Relaxed structures: I4/mmm Ca4As2O(001) on Pm-3m BaZrO3(100)

4 cells of Ca4As2O(001) on 5 of BaZrO3(100), with [100] along [012]; the film is strained by +3.5% and +3.5% in the plane and −1.4% along its normal. The learned potential PET-MAD placed the film on the substrate, for up to three pairs of terminations. DFT then relaxed up to 6 Å on each side of the interface, with the rest of the substrate held and the rest of the film rigid, and the same atoms of each slab alone.

The interface (24 As, 25 Ba, 48 Ca, 87 O and 25 Zr atoms), relaxed in r2SCAN+rVV10:
209
Lattice="4.1947 8.3894 0 -8.3894 4.1947 0 0 0 56" pbc="T T F"
O -2.106 2.092 7.271
O -6.301 6.287 7.271
O -2.106 6.287 7.271
O 2.089 6.287 7.271
O -2.106 10.481 7.271
Ba -8.383 4.197 7.421
Ba -4.188 4.197 7.421
Ba 0.007 4.197 7.421
Ba -4.188 8.392 7.421
Ba 0.007 8.392 7.421
Zr -2.097 2.097 9.312
O -0.001 2.091 9.338
O -6.294 4.192 9.338
O -2.1 4.192 9.338
O 2.095 4.192 9.338
Zr -6.291 6.291 9.312
O -4.196 6.285 9.338
Zr -2.097 6.291 9.312
O -0.001 6.285 9.338
Zr 2.098 6.291 9.312
O -2.1 8.387 9.338
O 2.095 8.387 9.338
O -4.196 10.48 9.338
Zr -2.097 10.486 9.312
O -0.001 10.48 9.338
Ba 0 -0.001 11.486
O -2.098 2.096 11.463
Ba -4.195 4.194 11.486
Ba 0 4.194 11.486
O -6.293 6.29 11.463
O -2.098 6.29 11.463
O 2.097 6.29 11.463
Ba -4.194 8.389 11.486
Ba 0 8.389 11.486
O -2.098 10.485 11.463
O -4.195 2.097 13.553
Zr -2.097 2.097 13.553
O 0 2.097 13.553
O -6.292 4.195 13.553
O -2.097 4.195 13.553
O 2.097 4.195 13.553
Zr -6.292 6.292 13.553
O -4.195 6.292 13.553
Zr -2.097 6.292 13.553
O 0 6.292 13.553
Zr 2.097 6.292 13.553
O -2.097 8.389 13.553
O 2.097 8.389 13.553
O -4.195 10.487 13.553
Zr -2.097 10.487 13.553
Ba 0 0 15.65
O -2.097 2.097 15.65
Ba -4.195 4.195 15.65
Ba 0 4.195 15.65
O -6.292 6.292 15.65
O -2.097 6.292 15.65
O 2.097 6.292 15.65
Ba -4.195 8.389 15.65
Ba 0 8.389 15.65
O -2.097 10.487 15.65
O -4.195 2.097 17.747
Zr -2.097 2.097 17.747
O 0 2.097 17.747
O -6.292 4.195 17.747
O -2.097 4.195 17.747
O 2.097 4.195 17.747
Zr -6.292 6.292 17.747
O -4.195 6.292 17.747
Zr -2.097 6.292 17.747
O 0 6.292 17.747
Zr 2.097 6.292 17.747
O -2.097 8.389 17.747
O 2.097 8.389 17.747
O -4.195 10.487 17.747
Zr -2.097 10.487 17.747
Ba 0 0 19.845
O -2.097 2.097 19.845
Ba -4.195 4.195 19.845
Ba 0 4.195 19.845
O -6.292 6.292 19.845
O -2.097 6.292 19.845
O 2.097 6.292 19.845
Ba -4.195 8.389 19.845
Ba 0 8.389 19.845
O -2.097 10.487 19.845
O -6.305 4.203 21.942
O -4.188 6.291 21.95
O 0.013 6.278 21.924
Zr 2.101 6.292 21.889
O -6.287 8.395 21.924
O -2.083 8.395 21.943
O 2.084 8.387 21.895
O -4.194 10.49 21.891
Zr -2.11 10.5 21.937
O -4.205 2.118 21.954
Zr -2.111 2.091 21.958
O -0.006 2.106 21.967
O -2.09 4.183 21.971
Zr -6.285 6.303 21.961
Zr -2.084 6.281 21.959
Ba 0.019 0.066 24.003
Ba -0.023 4.131 24.038
O -2.046 6.305 24.032
O 2.161 6.328 23.988
Ba -4.138 8.339 24.003
Ba -0.051 8.422 23.983
O -2.108 1.982 24.072
Ba -4.214 4.232 24.069
O -6.287 6.333 24.052
O -2.169 10.5 24.061
O -2.195 4.125 25.899
Zr 2.065 6.292 25.929
O 0.031 6.519 25.965
O -6.146 8.448 26.022
O 0 2.012 26.149
O -6.346 4.256 26.091
O -4.125 6.39 26.054
O -0.046 10.352 26.127
Zr -2.104 10.578 26.15
Zr -2.1 2.108 26.199
Zr -2.064 6.148 26.188
Zr -6.252 6.376 26.234
O 2.201 8.343 26.159
O -2.149 8.412 26.222
O -4.243 10.511 26.226
Ca 0.018 0.141 27.639
Ca -4.024 8.384 27.605
Ca -0.221 8.373 27.607
Ca -4.111 4.123 28.742
As -1.563 5.92 28.843
As -5.869 6.6 28.926
As -2.429 1.441 29.006
As -2.517 10.735 28.966
Ca 1.281 3.998 31.135
Ca -1.866 3.17 31.235
O -4.076 4.096 31.186
Ca -3.15 6.307 31.235
Ca 0.026 7.109 31.206
Ca -0.79 10.268 31.239
Ca -6.285 5.021 31.274
Ca 3.121 8.37 31.257
Ca -3.99 9.471 31.279
O 2.209 6.178 31.425
O 0.111 1.992 31.557
O -1.977 8.292 31.564
As -0.935 5.143 33.247
As -5.129 7.24 33.247
As 1.163 9.337 33.247
As -3.032 11.435 33.247
Ca 0.112 1.997 33.777
Ca -4.083 4.094 33.777
Ca 2.209 6.192 33.777
Ca -1.986 8.289 33.777
Ca -0.937 5.144 36.178
Ca -5.132 7.242 36.178
Ca 1.161 9.339 36.178
Ca -3.034 11.436 36.178
As 0.111 1.995 36.708
As -4.084 4.092 36.708
As 2.208 6.189 36.708
As -1.986 8.287 36.708
Ca -1.985 3.045 38.763
Ca 1.16 4.094 38.762
Ca -6.179 5.143 38.763
O -0.937 5.144 38.76
Ca -3.035 6.191 38.762
O -5.132 7.241 38.76
Ca 0.113 7.24 38.763
Ca 3.257 8.288 38.762
Ca -4.082 9.337 38.763
O 1.16 9.338 38.76
Ca -0.937 10.386 38.762
O -3.035 11.436 38.76
As 0.114 1.996 40.816
As -4.081 4.094 40.816
As 2.211 6.191 40.816
As -1.983 8.289 40.816
Ca -0.937 5.143 41.346
Ca -5.132 7.24 41.346
Ca 1.161 9.338 41.346
Ca -3.034 11.435 41.346
Ca 0.112 1.998 43.747
Ca -4.083 4.096 43.747
Ca 2.209 6.193 43.747
Ca -1.986 8.29 43.747
As -0.938 5.141 44.277
As -5.132 7.238 44.277
As 1.16 9.335 44.277
As -3.035 11.433 44.277
Ca -1.987 3.045 46.327
Ca 1.159 4.093 46.326
Ca -6.182 5.142 46.327
Ca -3.036 6.19 46.326
Ca 0.111 7.24 46.327
Ca 3.257 8.288 46.326
Ca -4.084 9.337 46.327
Ca -0.938 10.385 46.326
O 0.11 1.996 46.371
O -4.085 4.093 46.371
O 2.207 6.191 46.371
O -1.988 8.288 46.371
As -0.938 5.139 48.39
As -5.133 7.236 48.39
As 1.159 9.333 48.39
As -3.035 11.431 48.39
Ca 0.112 2.002 48.779
Ca -4.083 4.1 48.779
Ca 2.209 6.197 48.779
Ca -1.985 8.295 48.779

The strained slab of I4/mmm Ca4As2O(001) alone (24 As, 48 Ca and 12 O atoms), relaxed in r2SCAN+rVV10:
84
Lattice="4.1947 8.3894 0 -8.3894 4.1947 0 0 0 33.6" pbc="T T F"
Ca 0.123 1.993 6.781
Ca -4.065 4.127 6.779
Ca 2.235 6.226 6.779
Ca -1.973 8.285 6.781
As -0.933 5.151 7.171
As -5.118 7.244 7.171
As 1.173 9.342 7.17
As -3.03 11.443 7.171
O 0.124 2.007 9.183
Ca -1.973 3.059 9.231
O -4.072 4.103 9.184
Ca 1.176 4.102 9.226
Ca -6.171 5.149 9.235
Ca -3.027 6.203 9.241
O 2.222 6.201 9.184
Ca 0.121 7.244 9.233
O -1.974 8.299 9.186
Ca 3.265 8.3 9.242
Ca -4.07 9.349 9.233
Ca -0.922 10.394 9.227
As -0.924 5.152 11.289
As -5.118 7.25 11.289
As 1.174 9.347 11.289
As -3.021 11.444 11.289
Ca 0.123 2.007 11.819
Ca -4.072 4.104 11.819
Ca 2.22 6.202 11.819
Ca -1.975 8.299 11.819
Ca -0.926 5.154 14.22
Ca -5.12 7.251 14.22
Ca 1.172 9.349 14.22
Ca -3.023 11.446 14.22
As 0.122 2.005 14.749
As -4.073 4.102 14.749
As 2.219 6.199 14.749
As -1.975 8.297 14.749
Ca -1.974 3.055 16.804
Ca 1.171 4.104 16.803
Ca -6.168 5.152 16.804
O -0.926 5.154 16.802
Ca -3.024 6.201 16.803
Ca 0.124 7.25 16.804
O -5.121 7.251 16.802
Ca 3.268 8.298 16.803
Ca -4.071 9.347 16.804
O 1.171 9.348 16.802
Ca -0.926 10.396 16.803
O -3.024 11.446 16.802
As 0.125 2.006 18.858
As -4.07 4.104 18.858
As 2.222 6.201 18.858
As -1.972 8.298 18.858
Ca -0.926 5.153 19.388
Ca -5.121 7.25 19.388
Ca 1.172 9.348 19.388
Ca -3.023 11.445 19.388
Ca 0.123 2.008 21.789
Ca -4.072 4.105 21.789
Ca 2.22 6.203 21.789
Ca -1.974 8.3 21.789
As -0.927 5.151 22.319
As -5.121 7.248 22.319
As 1.171 9.345 22.319
As -3.024 11.443 22.319
O 0.121 2.006 24.413
Ca -1.976 3.055 24.369
O -4.074 4.103 24.413
Ca 1.17 4.103 24.368
Ca -6.171 5.152 24.369
Ca -3.025 6.2 24.368
O 2.218 6.201 24.413
Ca 0.122 7.249 24.369
O -1.977 8.298 24.413
Ca 3.268 8.297 24.368
Ca -4.073 9.347 24.369
Ca -0.927 10.395 24.368
As -0.927 5.148 26.431
As -5.122 7.246 26.431
As 1.17 9.343 26.431
As -3.024 11.44 26.431
Ca 0.123 2.012 26.821
Ca -4.072 4.11 26.821
Ca 2.221 6.207 26.821
Ca -1.974 8.304 26.821

The interface (24 As, 25 Ba, 48 Ca, 87 O and 25 Zr atoms), relaxed in r2SCAN+rVV10:
209
Lattice="4.1947 8.3894 0 -8.3894 4.1947 0 0 0 56" pbc="T T F"
O 0.002 2.095 7.332
O -6.289 4.192 7.334
O -2.094 4.192 7.334
O -4.192 6.289 7.332
O 0.002 6.289 7.332
O -6.289 8.387 7.334
O -2.094 8.387 7.334
O 2.101 8.387 7.334
O -4.192 10.484 7.332
O 0.002 10.484 7.332
Zr -2.099 2.093 7.36
Zr -6.294 6.288 7.36
Zr -2.099 6.288 7.36
Zr 2.096 6.288 7.36
Zr -2.099 10.483 7.36
O -2.095 2.096 9.343
Ba -4.197 4.192 9.268
Ba -0.002 4.192 9.268
O -6.29 6.29 9.343
O -2.095 6.29 9.343
O 2.1 6.291 9.343
Ba -4.197 8.387 9.268
Ba -0.002 8.387 9.268
Ba 4.193 8.387 9.268
O -2.095 10.485 9.343
Zr -2.1 2.096 11.463
O 0.001 2.095 11.454
O -6.289 4.194 11.455
O -2.094 4.194 11.455
Zr -6.294 6.291 11.463
O -4.193 6.289 11.454
Zr -2.1 6.291 11.463
O 0.001 6.289 11.454
Zr 2.095 6.291 11.463
O -6.289 8.388 11.455
O -2.094 8.388 11.455
O 2.1 8.388 11.455
O -4.193 10.484 11.454
Zr -2.1 10.486 11.463
O 0.001 10.484 11.454
Ba 0 0 13.538
O -2.097 2.097 13.538
Ba -4.195 4.195 13.538
Ba 0 4.195 13.538
O -6.292 6.292 13.538
O -2.097 6.292 13.538
O 2.097 6.292 13.538
Ba -4.195 8.389 13.538
Ba 0 8.389 13.538
O -2.097 10.487 13.538
O -4.195 2.097 15.635
Zr -2.097 2.097 15.635
O 0 2.097 15.635
O -6.292 4.195 15.635
O -2.097 4.195 15.635
O 2.097 4.195 15.635
Zr -6.292 6.292 15.635
O -4.195 6.292 15.635
Zr -2.097 6.292 15.635
O 0 6.292 15.635
Zr 2.097 6.292 15.635
O -2.097 8.389 15.635
O 2.097 8.389 15.635
O -4.195 10.487 15.635
Zr -2.097 10.487 15.635
Ba 0 0 17.733
O -2.097 2.097 17.733
Ba -4.195 4.195 17.733
Ba 0 4.195 17.733
O -6.292 6.292 17.733
O -2.097 6.292 17.733
O 2.097 6.292 17.733
Ba -4.195 8.389 17.733
Ba 0 8.389 17.733
O -2.097 10.487 17.733
O -4.195 2.097 19.83
Zr -2.097 2.097 19.83
O 0 2.097 19.83
O -6.292 4.195 19.83
O -2.097 4.195 19.83
O 2.097 4.195 19.83
Zr -6.292 6.292 19.83
O -4.195 6.292 19.83
Zr -2.097 6.292 19.83
O 0 6.292 19.83
Zr 2.097 6.292 19.83
O -2.097 8.389 19.83
O 2.097 8.389 19.83
O -4.195 10.487 19.83
Zr -2.097 10.487 19.83
O -2.087 10.482 21.848
Ba -0.008 0.008 21.899
Ba -4.185 4.205 21.9
Ba 0.007 4.196 21.906
O -6.262 6.306 21.947
O 2.075 6.31 21.941
Ba -4.201 8.379 21.9
Ba 0.013 8.378 21.905
O -2.096 2.076 21.953
O -2.12 6.285 21.952
O -6.234 4.207 23.887
O -2.126 8.381 23.928
O 0.006 10.447 23.949
O -4.21 10.529 23.858
Zr -2.101 10.489 23.93
O -0.032 2.086 24.018
O -2.091 4.229 24.016
O 0.045 6.278 24
O -6.294 8.345 24.005
Zr -2.111 2.136 24.085
Zr 2.124 6.242 24.076
Zr -6.318 6.268 24.086
Zr -2.045 6.306 24.087
O -4.183 6.293 24.275
O 2.091 8.385 24.254
Ba 0.007 4.182 25.916
O -2.204 10.534 25.887
Ba -4.438 4.187 26.025
Ba -3.917 8.363 26.027
Ba 0.027 8.633 26.02
Ba -4.226 12.364 25.994
O -2.331 2.412 26.193
O -6.6 6.02 26.19
O 2.374 5.952 26.178
O -1.726 6.55 26.189
Ca 2.659 5.6 28.437
Ca -2.616 2.718 28.491
Ca -6.902 5.734 28.473
Ca -1.369 6.825 28.474
As -4.115 6.232 29.02
As 2.246 8.359 29.024
As -1.863 10.356 28.957
As 0.083 4.167 29.134
Ca -5.11 4.073 30.994
Ca -3.045 8.392 31.009
Ca 0.079 9.349 31.038
Ca -4.014 11.488 30.979
O -2.987 3.041 31.125
O -7.177 5.226 31.087
O -0.986 7.237 31.138
O -5.168 9.437 31.113
Ca -0.9 1.996 31.194
Ca -2.032 5.155 31.204
Ca 1.129 6.279 31.21
Ca -6.12 7.316 31.196
As 0.117 4.137 33.145
As -4.078 6.234 33.145
As 2.214 8.332 33.145
As -1.981 10.429 33.145
Ca -3.031 3.089 33.675
Ca -7.226 5.186 33.675
Ca -0.934 7.284 33.675
Ca -5.129 9.381 33.675
Ca 0.115 4.139 36.076
Ca -4.08 6.236 36.076
Ca 2.212 8.333 36.076
Ca -1.983 10.431 36.076
As -3.032 3.086 36.606
As -7.227 5.184 36.606
As -0.935 7.281 36.606
As -5.13 9.379 36.606
Ca -0.933 2.039 38.66
Ca -5.128 4.137 38.66
O 0.114 4.138 38.658
Ca -1.983 5.185 38.66
O -4.08 6.236 38.658
Ca 1.164 6.234 38.66
Ca -6.178 7.283 38.66
Ca -3.031 8.332 38.66
O 2.212 8.333 38.658
Ca 0.114 9.38 38.66
O -1.983 10.43 38.658
Ca -4.081 11.477 38.66
As -3.029 3.088 40.714
As -7.224 5.186 40.714
As -0.932 7.283 40.714
As -5.127 9.38 40.714
Ca 0.115 4.137 41.244
Ca -4.08 6.235 41.244
Ca 2.212 8.332 41.244
Ca -1.983 10.43 41.244
Ca -3.031 3.09 43.645
Ca -7.226 5.187 43.645
Ca -0.934 7.285 43.645
Ca -5.129 9.382 43.645
As 0.114 4.135 44.175
As -4.081 6.232 44.175
As 2.211 8.33 44.175
As -1.984 10.427 44.175
Ca -0.935 2.039 46.225
Ca -5.13 4.137 46.225
Ca -1.984 5.185 46.224
Ca 1.162 6.234 46.225
Ca -6.179 7.282 46.224
Ca -3.033 8.331 46.225
Ca 0.113 9.379 46.224
Ca -4.081 11.477 46.224
O -3.034 3.088 46.269
O -7.228 5.185 46.269
O -0.936 7.282 46.269
O -5.131 9.38 46.269
As 0.114 4.133 48.288
As -4.081 6.23 48.288
As 2.211 8.328 48.288
As -1.984 10.425 48.288
Ca -3.031 3.094 48.677
Ca -7.226 5.192 48.677
Ca -0.934 7.289 48.677
Ca -5.129 9.386 48.677
